Relaxed point defects in CsAgLa2Te4 (P21/c)

Each is one defect in a periodic cell, named by the atoms that it adds and removes. Nearby atoms may have rearranged, and its site needn't be the most stable one. Unless it was free, the lattice is the bulk crystal's, which may come from another functional.

One interstitial La atom (Ag8Cs8La17Te32, charge +3), loosely relaxed in r2SCAN+rVV10:
65
Lattice="1.3034 9.3366 -7.9877 1.3034 -9.3366 -7.9877 -16.3086 0 0.0035" pbc="T T T"
La -1.253 -1.262 -14.628
Cs -5.866 1.086 -14.001
La -10.502 -1.197 -13.356
Te 0.346 1.197 -13.097
Ag -13.244 -3.476 -12.448
Te -3.39 -1.184 -12.227
Te -3.514 3.405 -12.19
Te -8.943 -3.491 -11.772
Te -8.92 1.136 -11.733
Ag 0.814 3.401 -11.319
Te -12.639 3.586 -11.179
Te -12.655 -5.808 -10.961
Te -12.741 -1.101 -11.036
La -1.934 -3.519 -10.638
La -1.853 1.117 -10.558
La -1.999 5.7 -10.576
Cs -6.48 -5.82 -10.052
Cs -6.514 -1.176 -10.002
Cs -6.542 3.477 -9.919
La -11.11 -3.432 -9.448
La -11.151 1.166 -9.376
La -11.195 5.947 -9.353
Te -0.405 7.97 -9.087
Te -0.418 -5.962 -9
Te -0.368 -1.268 -8.977
Te -0.329 3.476 -8.879
Ag -13.903 -1.101 -8.494
Ag -13.954 8.202 -8.474
Te -4.099 -8.282 -8.291
Te -4.056 1.12 -8.251
Te -4.106 -3.486 -8.237
Te -4.091 5.768 -8.192
Te -9.5 -5.775 -7.829
Te -9.619 -1.127 -7.757
Te -9.672 3.545 -7.823
Ag 0.296 -8.471 -7.731
Te -9.629 8.207 -7.743
Ag 0.199 1.081 -7.503
Te -13.223 -8.078 -6.998
Te -13.247 -3.433 -6.952
Te -13.32 1.212 -7.006
Te -13.416 5.863 -7.039
La -2.877 -5.911 -6.667
La -2.556 -1.165 -6.617
La -2.52 3.422 -6.565
La -15.246 -5.765 -6.198
Cs -7.178 -3.456 -5.999
Cs -7.159 1.187 -6.043
Cs -7.188 5.815 -6.006
La -11.817 3.563 -5.423
La -11.405 -5.784 -5.329
La -11.74 -1.044 -5.339
Te -1.034 -3.64 -5.014
Te -1.026 5.812 -4.974
Te -0.945 1.058 -4.94
Ag -14.548 -3.172 -4.386
Te -4.736 -1.273 -4.248
Te -4.71 3.452 -4.232
Te -10.206 1.259 -3.804
Te -10.232 -3.407 -3.689
Ag -0.403 3.446 -3.576
Te -14.014 -0.935 -2.993
La -3.229 1.039 -2.698
Cs -7.833 -1.177 -1.998
La -12.324 1.234 -1.427

One interstitial La atom (Ag8Cs8La17Te32, charge +2, atomic moments summing to 0.5 μB), loosely relaxed in r2SCAN+rVV10:
65
Lattice="1.3034 9.3366 -7.9877 1.3034 -9.3366 -7.9877 -16.3086 0 0.0035" pbc="T T T"
La -1.258 -1.247 -14.628
Cs -5.862 1.123 -14.005
La -10.499 -1.19 -13.358
Te 0.371 1.146 -13.048
Ag -13.243 -3.465 -12.455
Te -3.406 -1.188 -12.227
Te -3.487 3.408 -12.212
Te -8.939 -3.487 -11.76
Te -8.933 1.155 -11.753
Ag 0.794 3.396 -11.327
Te -12.666 3.6 -11.103
Te -12.656 -5.804 -10.972
Te -12.736 -1.088 -11.044
La -1.933 -3.53 -10.631
La -1.864 1.117 -10.566
La -1.997 5.698 -10.587
Cs -6.484 -5.829 -10.028
Cs -6.514 -1.172 -10.001
Cs -6.535 3.484 -9.959
La -11.126 -3.428 -9.437
La -11.142 1.176 -9.394
La -11.179 5.946 -9.361
Te -0.405 7.97 -9.08
Te -0.381 -5.958 -9.023
Te -0.37 -1.27 -8.983
Te -0.335 3.473 -8.875
Ag -13.897 -1.074 -8.495
Ag -13.939 8.181 -8.472
Te -4.096 -8.268 -8.278
Te -4.105 -3.501 -8.234
Te -4.069 1.119 -8.249
Te -4.102 5.767 -8.195
Te -9.535 -5.774 -7.822
Te -9.613 -1.122 -7.761
Te -9.654 3.543 -7.816
Ag 0.286 -8.476 -7.709
Te -9.617 8.215 -7.741
Ag 0.211 1.073 -7.509
Te -13.23 -8.124 -7.019
Te -13.281 -3.401 -6.98
Te -13.307 1.238 -7.012
Te -13.399 5.843 -7.039
La -2.725 -5.906 -6.654
La -2.563 -1.184 -6.619
La -2.527 3.418 -6.568
La -15.233 -5.78 -6.173
Cs -7.177 -3.482 -5.994
Cs -7.158 1.179 -6.04
Cs -7.185 5.819 -5.998
La -11.56 -5.776 -5.363
La -11.753 -1.056 -5.355
La -11.802 3.566 -5.414
Te -1.023 -3.594 -4.964
Te -0.954 1.048 -4.955
Te -1.03 5.811 -4.984
Ag -14.526 -3.187 -4.386
Te -4.746 -1.267 -4.246
Te -4.729 3.448 -4.232
Te -10.209 1.249 -3.807
Te -10.243 -3.417 -3.713
Ag -0.414 3.434 -3.592
Te -14.004 -0.944 -2.996
La -3.225 1.048 -2.681
Cs -7.825 -1.172 -1.995
La -12.332 1.239 -1.426

Te in place of one Cs atom (Ag8Cs7La16Te33, charge +1), relaxed in r2SCAN+rVV10:
64
Lattice="1.3034 9.3366 -7.9877 1.3034 -9.3366 -7.9877 -16.3086 0 0.0035" pbc="T T T"
La -1.262 -1.162 -14.58
Te -6.872 2.246 -13.551
La -10.561 -1.305 -13.505
Te 0.308 -3.504 -12.961
Te 0.393 1.094 -12.955
Ag -13.254 -3.472 -12.427
Te -3.481 3.425 -12.286
Te -3.39 -1.189 -12.191
Te -8.871 1.085 -11.922
Te -8.936 -3.5 -11.703
Ag 0.822 3.461 -11.543
Te -12.665 -1.056 -11.036
Te -12.652 3.43 -11.042
Te -12.583 -5.782 -10.886
La -1.88 -3.538 -10.582
La -1.867 1.152 -10.624
La -1.954 5.766 -10.61
Cs -6.409 -5.91 -9.961
Cs -6.395 -1.166 -10.04
Cs -6.469 3.536 -9.95
La -11.165 -3.322 -9.418
La -11.204 5.823 -9.4
La -11.17 1.237 -9.279
Te -0.362 -1.203 -8.968
Te -0.287 3.521 -8.977
Te -0.402 8.094 -9.005
Te -0.254 -5.838 -8.947
Ag -13.917 -1.114 -8.487
Ag -13.969 8.137 -8.46
Te -4.055 -8.199 -8.229
Te -4.067 -3.51 -8.199
Te -4.067 1.152 -8.228
Te -4.078 5.808 -8.19
Te -9.551 -6.026 -7.8
Te -9.577 -1.093 -7.77
Te -9.667 8.149 -7.783
Te -9.596 3.524 -7.749
Ag 0.224 -8.234 -7.548
Ag 0.187 1.162 -7.545
Te -13.361 -3.516 -7.074
Te -13.28 -8.179 -6.996
Te -13.305 1.206 -6.983
Te -13.437 5.726 -7.045
La -2.515 -5.906 -6.623
La -2.557 -1.161 -6.582
La -2.485 3.466 -6.601
Cs -7.129 -3.439 -5.969
Cs -7.115 1.198 -5.965
Cs -7.135 5.986 -5.975
La -11.842 -5.767 -5.415
La -11.815 -1.191 -5.381
La -11.761 3.519 -5.333
Te -1.051 -3.518 -4.99
Te -0.906 1.116 -4.958
Ag -14.587 -3.571 -4.538
Te -4.706 3.506 -4.251
Te -4.745 -1.173 -4.194
Te -10.281 -3.519 -3.762
Te -10.271 1.143 -3.773
Ag -0.399 3.475 -3.525
Te -14.112 -1.218 -3.084
La -3.153 1.17 -2.599
Cs -7.822 -1.126 -1.867
La -12.542 0.99 -1.488

Te in place of one Cs atom (Ag8Cs7La16Te33, charge -1), loosely relaxed in r2SCAN+rVV10:
64
Lattice="1.3034 9.3366 -7.9877 1.3034 -9.3366 -7.9877 -16.3086 0 0.0035" pbc="T T T"
Te -5.77 0.317 -15.285
La -1.29 -1.172 -14.538
La -10.57 -1.143 -13.29
Te 0.266 -3.501 -12.955
Te 0.354 1.138 -12.919
Ag -13.256 -3.461 -12.449
Te -3.391 3.476 -12.207
Te -3.333 -1.161 -12.112
Te -9.002 1.192 -11.783
Te -8.954 -3.491 -11.694
Ag 0.861 3.509 -11.481
Te -12.783 -1.093 -10.986
Te -12.667 3.529 -10.92
La -1.906 -3.527 -10.555
La -1.841 1.187 -10.568
La -1.897 5.793 -10.566
Cs -6.504 -1.101 -10.131
Cs -6.492 3.427 -10.116
Cs -6.591 -5.973 -9.8
La -11.215 -3.455 -9.356
La -11.112 1.174 -9.357
La -11.147 5.869 -9.371
Te -0.327 -5.834 -8.937
Te -0.375 -1.191 -8.948
Te -0.294 3.537 -8.902
Te -0.403 8.146 -8.946
Ag -13.911 -1.122 -8.409
Ag -13.907 8.192 -8.446
Te -4.106 -3.501 -8.202
Te -4.086 1.158 -8.229
Te -4.087 5.801 -8.202
Te -4.063 -8.182 -8.147
Te -9.549 3.549 -7.772
Te -9.739 -5.772 -7.749
Te -9.57 -1.164 -7.732
Te -9.65 8.257 -7.667
Ag 0.193 -8.183 -7.497
Ag 0.205 1.163 -7.485
Te -13.317 -8.136 -7.008
Te -13.43 -3.496 -6.998
Te -13.304 1.227 -6.961
Te -13.346 5.844 -7.011
La -2.514 -5.839 -6.555
La -2.555 -1.16 -6.602
La -2.542 3.469 -6.57
Cs -7.182 -3.678 -6.008
Cs -7.161 1.189 -5.994
Cs -7.143 6.018 -5.967
La -11.847 -5.816 -5.382
La -11.829 -1.173 -5.386
La -11.742 3.553 -5.383
Te -1.027 -3.471 -4.959
Te -0.978 1.119 -4.928
Ag -14.561 -3.469 -4.42
Te -4.688 -1.19 -4.245
Te -4.781 3.512 -4.198
Te -10.303 -3.532 -3.771
Te -10.263 1.167 -3.802
Ag -0.459 3.484 -3.509
Te -14.007 -1.108 -2.997
Te -13.967 3.504 -3.033
La -3.204 1.168 -2.59
Cs -7.777 -1.367 -2.312
La -12.413 1.22 -1.394

Te in place of one Cs atom (Ag8Cs7La16Te33, charge -3), relaxed in r2SCAN+rVV10:
64
Lattice="1.3034 9.3366 -7.9877 1.3034 -9.3366 -7.9877 -16.3086 0 0.0035" pbc="T T T"
La -2.06 -0.927 -14.588
Te -5.101 -0.043 -14.561
La -10.537 -1.192 -13.407
Te 0.16 -3.355 -13.053
Te 0.231 1.077 -12.985
Ag -13.386 -3.507 -12.449
Te -3.346 3.497 -12.242
Te -9.027 1.168 -11.803
Te -8.976 -3.506 -11.707
Te -3.361 -1.257 -11.715
Ag 0.795 3.441 -11.566
Te -12.743 -1.146 -11.008
Te -12.708 3.464 -10.993
La -1.838 1.193 -10.555
La -1.928 5.831 -10.57
La -1.802 -3.595 -10.529
Cs -6.476 3.364 -10.195
Cs -6.549 -1.061 -10.132
Cs -6.579 -5.876 -9.82
La -11.193 -3.495 -9.365
La -11.127 1.146 -9.404
La -11.217 5.86 -9.37
Te -0.103 -5.808 -8.936
Te -0.318 -1.194 -8.918
Te -0.26 3.59 -8.945
Te -0.591 8.106 -8.78
Te -3.876 -7.81 -8.538
Ag -14.076 8.165 -8.468
Ag -13.875 -1.14 -8.431
Te -4.2 5.725 -8.288
Te -4.091 -3.461 -8.168
Te -4.098 1.184 -8.19
Te -9.672 -5.829 -7.752
Te -9.587 3.492 -7.802
Te -9.744 8.123 -7.77
Te -9.585 -1.171 -7.729
Ag 0.247 1.211 -7.587
Ag 0.185 -8.182 -7.507
Te -13.327 -8.158 -6.996
Te -13.376 -3.508 -6.999
Te -13.267 1.206 -6.985
Te -13.438 5.792 -7.012
La -2.453 -5.82 -6.627
La -2.542 -1.131 -6.594
La -2.519 3.541 -6.601
Cs -7.144 -3.65 -5.962
Cs -7.137 1.198 -5.956
Cs -7.172 5.858 -5.92
La -11.81 -5.834 -5.384
La -11.825 -1.176 -5.361
La -11.778 3.547 -5.4
Te -1.01 -3.443 -4.953
Te -0.86 1.196 -5.03
Ag -14.55 -3.493 -4.443
Te -4.715 -1.152 -4.229
Te -4.698 3.482 -4.233
Te -10.263 1.193 -3.791
Te -10.278 -3.506 -3.741
Ag -0.431 3.64 -3.626
Te -14.075 -1.117 -3.025
Te -13.94 3.48 -3.023
La -2.979 1.173 -2.63
Cs -7.817 -1.101 -1.995
La -12.428 1.127 -1.353

Te in place of one Cs atom (Ag8Cs7La16Te33, charge -2, atomic moments summing to 0.6 μB), relaxed in r2SCAN+rVV10:
64
Lattice="1.3034 9.3366 -7.9877 1.3034 -9.3366 -7.9877 -16.3086 0 0.0035" pbc="T T T"
La -1.786 -0.983 -14.575
Te -4.757 0.114 -14.353
La -10.552 -1.182 -13.388
Te 0.177 -3.377 -13.043
Te 0.247 1.092 -12.963
Ag -13.364 -3.505 -12.449
Te -3.366 3.534 -12.222
Te -3.436 -1.314 -11.79
Te -9.01 1.157 -11.794
Te -8.982 -3.499 -11.722
Ag 0.821 3.465 -11.557
Te -12.758 -1.145 -11.004
Te -12.689 3.469 -10.997
La -1.883 1.204 -10.572
La -1.926 5.84 -10.579
La -1.823 -3.617 -10.537
Cs -6.496 3.392 -10.17
Cs -6.587 -1.087 -10.037
Cs -6.577 -5.81 -9.908
La -11.198 -3.494 -9.366
La -11.133 1.143 -9.403
La -11.211 5.858 -9.369
Te -0.367 -1.19 -8.961
Te -0.284 3.566 -8.964
Te -0.168 -5.835 -8.944
Te -0.533 8.112 -8.834
Te -3.949 -7.892 -8.563
Ag -14.028 8.168 -8.454
Ag -13.91 -1.152 -8.436
Te -4.176 5.768 -8.269
Te -4.097 -3.479 -8.175
Te -4.108 1.178 -8.205
Te -9.656 -5.838 -7.773
Te -9.593 3.494 -7.799
Te -9.718 8.148 -7.752
Te -9.612 -1.173 -7.724
Ag 0.236 1.191 -7.596
Ag 0.175 -8.2 -7.498
Te -13.337 -8.147 -6.998
Te -13.388 -3.517 -7.006
Te -13.286 1.202 -6.993
Te -13.432 5.792 -7.016
La -2.504 -5.834 -6.621
La -2.562 -1.143 -6.601
La -2.529 3.53 -6.614
Cs -7.171 -3.642 -5.968
Cs -7.164 1.186 -5.964
Cs -7.177 5.934 -5.971
La -11.788 -5.831 -5.384
La -11.839 -1.179 -5.362
La -11.78 3.538 -5.402
Te -1.026 -3.461 -4.984
Te -0.882 1.183 -5.037
Ag -14.559 -3.497 -4.45
Te -4.718 3.488 -4.257
Te -4.743 -1.158 -4.231
Te -10.264 1.185 -3.787
Te -10.272 -3.493 -3.729
Ag -0.425 3.611 -3.614
Te -14.076 -1.127 -3.019
Te -13.95 3.48 -3.025
La -3.012 1.161 -2.664
Cs -7.848 -1.09 -1.885
La -12.44 1.139 -1.365

Te in place of one Ag atom (Ag7Cs8La16Te33, charge +3), loosely relaxed in r2SCAN+rVV10:
64
Lattice="1.3034 9.3366 -7.9877 1.3034 -9.3366 -7.9877 -16.3086 0 0.0035" pbc="T T T"
La -1.374 -1.144 -14.459
Cs -5.874 1.129 -14.019
La -10.461 -1.186 -13.266
Te 0.257 -3.448 -12.977
Te 0.357 1.107 -12.946
Ag -13.309 -3.523 -12.397
Te -3.448 3.418 -12.272
Te -3.472 -1.162 -12.128
Te -8.954 1.18 -11.777
Te -8.958 -3.52 -11.739
Ag 0.856 3.484 -11.543
Te -12.747 -1.14 -11.035
Te -12.644 3.501 -11.019
La -1.992 5.681 -10.671
La -1.903 -3.493 -10.551
La -1.849 1.166 -10.558
Cs -6.483 -5.826 -9.973
Cs -6.53 -1.167 -9.95
Cs -6.491 3.489 -9.974
La -11.199 -3.492 -9.394
La -11.164 1.153 -9.4
La -11.09 5.788 -9.392
Te -0.279 -5.8 -8.972
Te -0.373 -1.188 -8.954
Te -0.279 3.544 -8.973
Ag -13.915 -1.159 -8.459
Te -14.096 8.129 -8.475
Te -4.026 -8.179 -8.246
Te -4.064 -3.502 -8.178
Te -4.059 1.174 -8.223
Te -4.049 5.854 -8.202
Te -9.594 -5.823 -7.769
Te -9.61 -1.17 -7.778
Te -9.614 3.494 -7.779
Te -9.694 8.163 -7.746
Ag 0.175 -8.135 -7.516
Ag 0.19 1.178 -7.523
Te -13.345 -8.077 -6.963
Te -13.389 -3.531 -7.02
Te -13.319 1.183 -6.969
Te -13.49 5.694 -7.031
La -2.501 -5.853 -6.611
La -2.558 -1.143 -6.585
La -2.493 3.497 -6.62
Cs -7.136 -3.479 -5.993
Cs -7.129 1.155 -6.005
Cs -7.191 5.876 -6.023
La -11.755 -1.19 -5.495
La -11.706 -5.729 -5.341
La -11.703 3.422 -5.333
Te -1.052 -3.481 -4.962
Te -0.954 1.151 -4.951
Ag -14.595 -3.527 -4.501
Te -4.748 3.587 -4.289
Te -4.707 -1.169 -4.166
Te -10.244 1.107 -3.765
Te -10.231 -3.443 -3.734
Ag -0.453 3.526 -3.555
Te -14.137 -1.118 -3.091
Te -13.951 3.447 -3.029
La -3.241 1.317 -2.715
Cs -7.795 -1.163 -1.942
La -12.358 1.225 -1.376
Te -1.875 -1.166 -1.028

Te in place of one Ag atom (Ag7Cs8La16Te33, charge +1, atomic moments summing to 1.2 μB), loosely relaxed in r2SCAN+rVV10:
64
Lattice="1.3034 9.3366 -7.9877 1.3034 -9.3366 -7.9877 -16.3086 0 0.0035" pbc="T T T"
La -1.311 -1.107 -14.562
Cs -5.864 1.179 -13.986
La -10.533 -1.124 -13.332
Te 0.254 -3.43 -12.989
Te 0.335 1.157 -12.961
Ag -13.269 -3.587 -12.442
Te -3.469 -1.135 -12.189
Te -3.443 3.517 -12.242
Te -8.986 -3.479 -11.789
Te -8.978 1.168 -11.784
Ag 0.835 3.516 -11.539
Te -12.766 -1.18 -11.061
Te -12.674 3.504 -11.031
La -1.919 -3.464 -10.583
La -1.876 1.194 -10.607
La -1.934 5.825 -10.604
Cs -6.494 -5.78 -9.986
Cs -6.517 -1.149 -9.993
Cs -6.514 3.491 -9.993
La -11.182 -3.501 -9.394
La -11.183 1.156 -9.408
La -11.245 5.87 -9.393
Te -0.319 -5.738 -8.978
Te -0.382 -1.151 -8.973
Te -0.35 3.533 -8.99
Ag -13.9 -1.173 -8.465
Te -4.091 -8.127 -8.243
Te -4.09 -3.454 -8.192
Te -4.073 1.184 -8.245
Te -4.084 5.848 -8.193
Te -13.768 7.692 -7.887
Te -9.585 -5.828 -7.781
Te -9.599 -1.155 -7.8
Te -9.636 3.511 -7.812
Te -9.648 8.133 -7.711
Ag 0.172 -8.079 -7.532
Ag 0.206 1.197 -7.515
Te -13.337 -7.953 -7.085
Te -13.384 -3.544 -7.055
Te -13.693 5.074 -7.091
Te -13.306 1.171 -6.984
La -2.519 -5.807 -6.605
La -2.549 -1.112 -6.583
La -2.523 3.507 -6.606
Cs -7.172 -3.459 -5.98
Cs -7.135 1.182 -6.043
Cs -7.177 5.841 -6.007
La -11.749 -5.774 -5.375
La -11.772 -1.222 -5.431
La -11.642 3.385 -5.301
Te -1.038 -3.447 -4.972
Te -0.963 1.189 -4.954
Ag -14.544 -3.45 -4.491
Te -4.75 3.566 -4.262
Te -4.735 -1.131 -4.194
Te -10.171 1.089 -3.752
Te -10.271 -3.489 -3.703
Ag -0.413 3.567 -3.539
Te -14.018 -1.057 -3.154
Te -13.923 3.42 -3.004
La -3.204 1.277 -2.64
Cs -7.792 -1.197 -1.939
La -12.385 1.142 -1.386
Te -1.768 -1.103 -1.011

Te in place of one Ag atom (Ag7Cs8La16Te33, charge +2, atomic moments summing to 0.6 μB), loosely relaxed in r2SCAN+rVV10:
64
Lattice="1.3034 9.3366 -7.9877 1.3034 -9.3366 -7.9877 -16.3086 0 0.0035" pbc="T T T"
La -1.366 -1.121 -14.461
Cs -5.879 1.145 -14.014
La -10.576 -1.161 -13.348
Te 0.24 -3.432 -12.977
Te 0.331 1.132 -12.926
Ag -13.348 -3.541 -12.324
Te -3.448 3.468 -12.249
Te -3.482 -1.138 -12.138
Te -8.971 -3.489 -11.781
Te -8.982 1.149 -11.782
Ag 0.835 3.495 -11.515
Te -12.775 -1.137 -11.019
Te -12.669 3.517 -11.011
La -1.859 1.197 -10.552
La -1.975 5.746 -10.632
La -1.915 -3.47 -10.548
Cs -6.491 -5.802 -9.979
Cs -6.52 -1.167 -9.982
Cs -6.498 3.467 -9.981
La -11.174 -3.493 -9.415
La -11.176 1.148 -9.415
La -11.08 5.764 -9.422
Te -0.298 -5.756 -8.965
Te -0.378 -1.165 -8.947
Te -0.288 3.565 -8.946
Te -14.093 7.646 -8.78
Ag -13.913 -1.163 -8.438
Te -4.036 -8.161 -8.248
Te -4.074 -3.477 -8.171
Te -4.071 1.178 -8.21
Te -4.066 5.859 -8.187
Te -9.591 -5.822 -7.783
Te -9.578 -1.158 -7.814
Te -9.612 3.48 -7.789
Te -9.705 8.135 -7.746
Ag 0.191 -8.059 -7.475
Ag 0.225 1.195 -7.51
Te -13.358 -3.543 -7.056
Te -13.338 -8.062 -6.965
Te -13.291 1.158 -6.951
Te -13.435 5.588 -6.895
La -2.502 -5.827 -6.596
La -2.548 -1.129 -6.567
La -2.508 3.507 -6.61
Cs -7.145 -3.471 -5.988
Cs -7.142 1.163 -5.993
Cs -7.198 5.873 -6.017
La -11.705 -1.226 -5.501
La -11.747 -5.794 -5.385
La -11.668 3.387 -5.299
Te -1.029 -3.462 -4.937
Te -0.951 1.182 -4.947
Ag -14.534 -3.497 -4.528
Te -4.756 3.59 -4.272
Te -4.711 -1.14 -4.16
Te -10.219 -3.486 -3.734
Te -10.224 1.078 -3.723
Ag -0.432 3.56 -3.534
Te -14.066 -1.013 -3.25
Te -13.944 3.433 -3.012
La -3.218 1.335 -2.691
Cs -7.802 -1.178 -1.93
La -12.424 1.189 -1.334
Te -1.855 -1.094 -0.978

Te in place of one La atom (Ag8Cs8La15Te33, charge +1), loosely relaxed in r2SCAN+rVV10:
64
Lattice="1.3034 9.3366 -7.9877 1.3034 -9.3366 -7.9877 -16.3086 0 0.0035" pbc="T T T"
La -1.262 -1.124 -14.574
Cs -5.874 1.116 -14.003
La -10.553 -1.204 -13.394
Te 0.379 1.168 -12.94
Ag -13.274 -3.517 -12.478
Te -3.43 -1.169 -12.182
Te -3.438 3.486 -12.237
Te -8.959 1.146 -11.792
Te -8.974 -3.505 -11.75
Ag 0.893 3.542 -11.508
Te -12.751 -1.156 -11.034
Te -12.591 3.617 -10.846
La -1.904 -3.516 -10.588
La -1.853 1.191 -10.596
La -1.946 5.81 -10.589
Cs -6.525 -5.838 -10
Cs -6.539 -1.178 -9.978
Cs -6.506 3.487 -10.005
La -11.171 -3.502 -9.378
La -11.145 1.096 -9.403
Te -11.046 5.804 -9.335
Te -0.316 -5.803 -8.966
Te -0.408 -1.188 -8.981
Te -0.316 3.545 -8.964
Te -0.446 8.149 -9
Ag -13.937 -1.183 -8.471
Ag -14.042 8.232 -8.361
Te -4.088 -8.16 -8.239
Te -4.098 -3.5 -8.21
Te -4.09 1.17 -8.247
Te -4.093 5.847 -8.183
Te -9.607 -5.862 -7.752
Te -9.641 3.552 -7.843
Te -9.658 8.051 -7.82
Te -9.625 -1.178 -7.7
Ag 0.187 -8.177 -7.544
Ag 0.172 1.174 -7.539
Te -13.331 5.794 -7.128
Te -13.318 -8.122 -6.987
Te -13.384 -3.543 -7.04
Te -13.333 1.176 -7.022
La -2.517 -5.846 -6.608
La -2.581 -1.142 -6.605
La -2.514 3.477 -6.611
Cs -7.2 -3.514 -5.958
Cs -7.175 1.194 -6.007
Cs -7.187 5.841 -5.981
La -11.813 -5.832 -5.375
La -11.896 -1.176 -5.386
La -11.812 3.516 -5.401
Te -1.088 -3.464 -4.981
Te -0.957 1.124 -4.959
Te -1.025 5.861 -5.023
Ag -14.643 -3.553 -4.56
Te -4.751 -1.16 -4.216
Te -4.731 3.517 -4.247
Te -10.285 1.166 -3.803
Te -10.362 -3.496 -3.586
Ag -0.485 3.508 -3.549
Te -13.985 3.472 -3.024
Te -13.941 -1.401 -2.838
La -3.183 1.194 -2.616
Cs -7.832 -1.146 -1.995
La -12.46 1.155 -1.405

Te in place of one La atom (Ag8Cs8La15Te33, charge -1), relaxed in r2SCAN+rVV10:
64
Lattice="1.3034 9.3366 -7.9877 1.3034 -9.3366 -7.9877 -16.3086 0 0.0035" pbc="T T T"
La -1.274 -1.119 -14.596
Cs -5.92 1.127 -14.003
La -10.671 -1.228 -13.316
Te 0.357 1.191 -12.954
Ag -13.337 -3.52 -12.267
Te -3.468 3.501 -12.261
Te -3.456 -1.151 -12.215
Te -8.965 1.132 -11.756
Te -8.985 -3.504 -11.703
Ag 1.017 3.565 -11.496
Te -12.72 -5.908 -10.869
Te -12.818 -1.126 -10.903
Te -12.494 3.636 -10.873
La -1.888 -3.508 -10.631
La -1.876 1.206 -10.613
La -1.958 5.822 -10.608
Cs -6.536 -5.847 -10.051
Cs -6.548 -1.159 -10.011
Cs -6.626 3.588 -10.02
La -11.175 1.145 -9.357
La -11.188 -3.496 -9.347
Te -10.942 5.767 -9.242
Te -0.334 -5.819 -8.987
Te -0.414 -1.164 -8.996
Te -0.327 3.552 -8.987
Te -4.125 -8.161 -8.252
Te -4.024 -3.492 -8.28
Ag -13.944 -1.182 -8.339
Te -4.127 1.188 -8.266
Ag -13.988 8.168 -8.308
Te -4.126 5.863 -8.204
Te -9.575 -5.915 -7.858
Te -9.603 -1.138 -7.799
Te -9.659 3.494 -7.706
Te -9.705 8.047 -7.715
Ag 0.239 -8.188 -7.544
Ag 0.216 1.194 -7.547
Te -13.307 -8.116 -6.963
Te -13.412 -3.582 -7.027
Te -13.336 1.159 -6.925
Te -13.594 5.826 -6.787
La -2.514 -5.842 -6.618
La -2.579 -1.123 -6.62
La -2.546 3.498 -6.629
Cs -7.041 -3.52 -6.301
Cs -7.215 1.15 -5.995
Cs -7.22 5.828 -5.965
La -11.677 -5.783 -5.378
La -11.78 -1.256 -5.358
La -11.941 3.578 -5.356
Te -1.082 -3.457 -4.995
Te -0.982 1.158 -4.982
Te -1.091 5.873 -5.039
Ag -14.614 -3.552 -4.523
Te -9.896 -3.492 -4.283
Te -4.76 3.504 -4.266
Te -4.783 -1.171 -4.24
Te -10.299 1.183 -3.792
Ag -0.452 3.544 -3.567
Te -13.835 -1.479 -2.783
La -3.203 1.185 -2.626
Cs -7.944 -1.224 -2.028
La -12.462 1.083 -1.386
Te -1.733 -1.183 -1.027

Te in place of one La atom (Ag8Cs8La15Te33, charge -3), relaxed in r2SCAN+rVV10:
64
Lattice="1.3034 9.3366 -7.9877 1.3034 -9.3366 -7.9877 -16.3086 0 0.0035" pbc="T T T"
La -1.228 -1.14 -14.589
Cs -5.897 1.171 -14.083
La -10.491 -1.185 -13.375
Te 0.338 1.171 -12.966
Ag -13.162 -3.533 -12.525
Te -3.381 -1.112 -12.181
Te -3.383 3.469 -12.208
Te -8.869 1.147 -11.935
Te -8.933 -3.559 -11.821
Ag 0.987 3.546 -11.515
Te -12.71 -1.189 -11.188
Te -12.584 3.422 -11.03
La -1.889 -3.493 -10.603
La -1.812 1.195 -10.583
La -1.913 5.845 -10.613
Cs -6.614 -1.134 -10.075
Cs -6.606 3.438 -10.065
Cs -6.588 -5.805 -10.035
La -11.109 -3.403 -9.439
La -11.104 5.772 -9.421
Te -0.344 -5.805 -8.986
Te -0.333 3.589 -8.967
Te -0.344 -1.183 -8.948
Ag -13.747 -1.231 -8.614
Ag -13.837 8.115 -8.473
Te -4.094 1.171 -8.274
Te -4.11 -8.156 -8.22
Te -4.103 -3.497 -8.241
Te -4.119 5.872 -8.234
Te -9.596 -5.885 -7.863
Te -11.894 0.985 -7.904
Te -9.582 8.204 -7.813
Te -9.305 -1.491 -7.69
Te -9.317 3.819 -7.712
Ag -0.014 1.212 -7.59
Ag 0.229 -8.158 -7.53
Te -13.322 -8.168 -7.064
Te -13.382 -3.523 -7.075
Te -13.378 5.724 -7.117
La -2.496 -5.823 -6.593
La -2.61 -1.16 -6.613
La -2.596 3.525 -6.617
Te -13.989 1.246 -6.126
Cs -7.276 1.169 -6.134
Cs -7.17 -3.734 -5.934
Cs -7.177 6.062 -5.918
La -11.754 -1.13 -5.564
La -11.698 3.399 -5.612
La -11.745 -5.876 -5.389
Te -1.051 -3.447 -4.996
Te -1.056 5.845 -5.013
Te -1.159 1.172 -4.948
Ag -14.424 -3.587 -4.458
Te -4.795 -1.168 -4.234
Te -4.787 3.545 -4.244
Te -10.225 -3.502 -3.824
Te -10.193 1.147 -3.797
Ag -0.358 3.517 -3.532
Te -14.012 -1.199 -3.039
Te -13.915 3.509 -3
La -3.255 1.201 -2.592
Cs -7.897 -1.205 -2.047
La -12.436 1.123 -1.472
Te -1.706 -1.16 -1.02
